Relaxed structures: R-3c IrF3(01-12) on P2/c InTaO4(010)

1 cell of IrF3(01-12) on 1 of InTaO4(010), with [2-1-10] along [100]; the film is strained by −0.6% and −3.8% in the plane and +0.9% along its normal. The learned potential PET-MAD placed the film on the substrate, for up to three pairs of terminations. DFT then relaxed up to 6 Å on each side of the interface, with the rest of the substrate held and the rest of the film rigid, and the same atoms of each slab alone.

The interface (36 F, 8 In, 12 Ir, 32 O and 8 Ta atoms), relaxed in r2SCAN+rVV10:
96
Lattice="4.8373 0 0 0.1197 5.1607 0 0 0 57.6" pbc="T T F"
O 3.59 0.309 6.834
O 1.304 2.278 6.835
In 4.924 3.875 7.372
Ta 2.445 1.293 7.953
O 3.54 2.853 8.472
O 1.474 4.894 8.472
O 3.467 0.305 9.621
O 1.427 2.276 9.619
Ta 2.508 3.87 10.067
In 0.03 1.29 10.873
O 3.744 3.086 11.247
O 1.271 4.654 11.246
O 3.685 0.511 12.601
O 1.212 2.07 12.601
In 0.09 3.87 12.942
Ta 2.449 1.29 13.802
O 3.526 2.906 14.214
O 1.491 4.835 14.214
O 3.466 0.326 15.394
O 1.431 2.255 15.394
Ta 2.508 3.87 15.807
In 0.03 1.29 16.666
O 3.745 3.091 17.007
O 1.272 4.65 17.007
O 3.685 0.511 18.383
O 1.212 2.07 18.383
In 0.09 3.87 18.724
Ta 2.449 1.29 19.583
O 3.526 2.906 19.996
O 1.491 4.835 19.996
O 3.466 0.326 21.176
O 1.431 2.255 21.176
Ta 2.508 3.87 21.588
In 0.03 1.29 22.448
O 3.745 3.091 22.789
O 1.272 4.65 22.789
O 3.696 0.514 24.109
O 1.212 2.082 24.175
In 4.881 3.858 24.531
Ta 2.442 1.241 25.315
O 1.574 4.758 25.669
O 3.64 2.768 25.917
O 3.508 0.171 26.785
O 1.538 2.203 27.012
Ta 2.511 3.879 27.479
In 4.728 1.342 27.927
O 1.07 4.693 28.185
O 3.69 2.984 28.851
F 3.029 0.358 29.274
F 0.386 1.252 30.147
F 1.328 3.716 30.418
Ir 4.374 2.939 30.835
Ir 1.983 0.318 30.962
F 2.741 2.049 31.544
F 3.703 4.606 31.667
F 0.992 0.227 32.713
F 0.309 2.769 32.709
F 2.629 3.414 33.833
F 3.49 0.853 33.871
Ir 4.293 2.565 34.522
Ir 1.933 5.144 34.53
F 1.11 1.709 35.217
F 0.259 4.275 35.184
F 3.447 2.363 36.341
F 2.771 4.932 36.344
F 0.149 0.425 37.464
F 1.116 3.024 37.498
Ir 4.283 2.147 38.156
Ir 1.924 4.728 38.156
F 2.608 1.276 38.81
F 3.579 3.87 38.844
F 0.282 1.933 39.971
F 1.078 4.525 39.967
F 3.465 0.024 41.124
F 2.618 2.586 41.09
Ir 4.273 1.728 41.782
Ir 1.915 4.309 41.782
F 0.24 3.437 42.436
F 1.091 0.871 42.47
F 3.427 1.525 43.594
F 2.751 4.094 43.597
F 0.249 4.747 44.717
F 1.097 2.186 44.751
Ir 4.264 1.308 45.414
Ir 1.909 3.888 45.419
F 2.593 0.437 46.074
F 3.563 3.03 46.113
F 0.231 1.077 47.231
F 1.045 3.675 47.23
F 2.511 1.736 48.353
F 3.484 4.329 48.418
Ir 4.155 0.882 49.063
Ir 1.784 3.464 49.071
F 0.128 2.576 49.787
F 1.041 5.157 49.826
F 3.304 0.659 50.761

The strained slab of R-3c IrF3(01-12) alone (36 F and 12 Ir atoms), relaxed in r2SCAN+rVV10:
48
Lattice="4.8373 0 0 0.1197 5.1607 0 0 0 35.84" pbc="T T F"
F 2.775 0.639 7.135
F 0.335 1.274 8.08
F 1.221 3.849 8.124
Ir 1.935 0.37 8.833
Ir 4.42 2.948 8.835
F 2.742 2.067 9.503
F 3.678 4.651 9.57
F 1.005 0.155 10.666
F 0.324 2.731 10.675
F 3.492 0.824 11.824
F 2.634 3.382 11.787
Ir 4.291 2.534 12.474
Ir 1.936 5.111 12.477
F 0.264 4.243 13.137
F 1.114 1.676 13.171
F 3.451 2.331 14.294
F 2.775 4.899 14.298
F 0.153 0.392 15.417
F 1.12 2.991 15.451
Ir 4.287 2.115 16.109
Ir 1.928 4.695 16.109
F 2.613 1.243 16.763
F 3.583 3.838 16.797
F 0.287 1.9 17.924
F 1.082 4.492 17.92
F 2.622 2.553 19.044
F 3.589 5.152 19.077
Ir 4.277 1.696 19.735
Ir 1.919 4.276 19.735
F 1.095 0.838 20.423
F 0.244 3.405 20.39
F 3.431 1.492 21.547
F 2.755 4.061 21.55
F 1.101 2.153 22.704
F 0.253 4.715 22.67
Ir 4.268 1.275 23.367
Ir 1.913 3.855 23.372
F 2.597 0.404 24.027
F 3.567 2.997 24.066
F 0.235 1.044 25.184
F 1.049 3.642 25.183
F 2.515 1.704 26.306
F 3.489 4.296 26.371
Ir 4.159 0.849 27.016
Ir 1.788 3.431 27.024
F 0.132 2.543 27.74
F 1.046 5.124 27.779
F 3.308 0.627 28.714
